Relaxed surfaces of PrNi (Cmcm)

Miller indices refer to the conventional cell with roughly a = 3.8 Å, b = 10.5 Å, c = 4.4 Å. A slab's termination, or an adsorbate's site, needn't be the most stable one. Unless it was free, the lattice is the bulk crystal's, which may come from another functional.

A (010) slab (4 Ni and 4 Pr atoms), relaxed in RPBE:
8
Lattice="3.9365 0 0 0 4.3695 0 0 0 24.0172" pbc="T T F"
Pr 0 1.092 7.787
Ni 1.968 3.277 8.652
Ni 1.968 1.092 9.971
Pr 0 3.277 10.773
Pr 1.968 1.092 13.244
Ni 0 3.277 14.047
Ni 0 1.092 15.365
Pr 1.968 3.277 16.231

A (010) slab with N added as an adsorbate (1 N, 8 Ni and 8 Pr atoms), relaxed in RPBE with the first 8 atoms held:
17
Lattice="3.9365 4.3695 0 -3.9365 4.3695 0 0 0 24.0172" pbc="T T F"
Pr 0 1.092 6.537
Pr 0 5.462 6.537
Ni -1.968 3.277 7.402
Ni 1.968 3.277 7.402
Ni -1.968 5.462 8.721
Ni 1.968 5.462 8.721
Pr 0 3.277 9.523
Pr 0 7.647 9.523
Pr -1.968 5.462 12.047
Pr 1.968 5.463 12.048
Ni 0 3.278 12.764
Ni 0 7.648 12.764
Ni -0.081 1.096 14.211
Ni 0.081 5.466 14.211
N 1.968 5.462 14.62
Pr 1.968 3.169 15.095
Pr -1.968 3.389 15.092

A (010) slab with N added as an adsorbate (1 N, 8 Ni and 8 Pr atoms), relaxed in RPBE with the first 8 atoms held:
17
Lattice="3.9365 4.3695 0 -3.9365 4.3695 0 0 0 24.0172" pbc="T T F"
Pr 0 1.092 6.537
Pr 0 5.462 6.537
Ni -1.968 3.277 7.402
Ni 1.968 3.277 7.402
Ni -1.968 5.462 8.721
Ni 1.968 5.462 8.721
Pr 0 3.277 9.523
Pr 0 7.647 9.523
Pr -1.951 5.473 11.982
Pr 1.951 5.473 11.982
Ni 0 3.233 12.69
Ni 0 7.657 12.775
Ni 0 1.029 14.047
Ni 0 5.58 14.07
Pr -1.852 3.222 15.141
Pr 1.852 3.222 15.141
N 0 4.566 15.562

A (010) slab (6 Ni and 6 Pr atoms), relaxed in r2SCAN:
12
Lattice="3.8568 0 0 0 4.3106 0 0 0 29.2114" pbc="T T F"
Pr 0 1.078 7.752
Ni 1.928 3.233 8.632
Ni 1.928 1.078 9.909
Pr 0 3.233 10.709
Pr 1.928 1.078 13.141
Ni 0 3.233 13.896
Ni 0 1.078 15.315
Pr 1.928 3.233 16.071
Pr 0 1.078 18.502
Ni 1.928 3.233 19.302
Ni 1.928 1.078 20.58
Pr 0 3.233 21.459
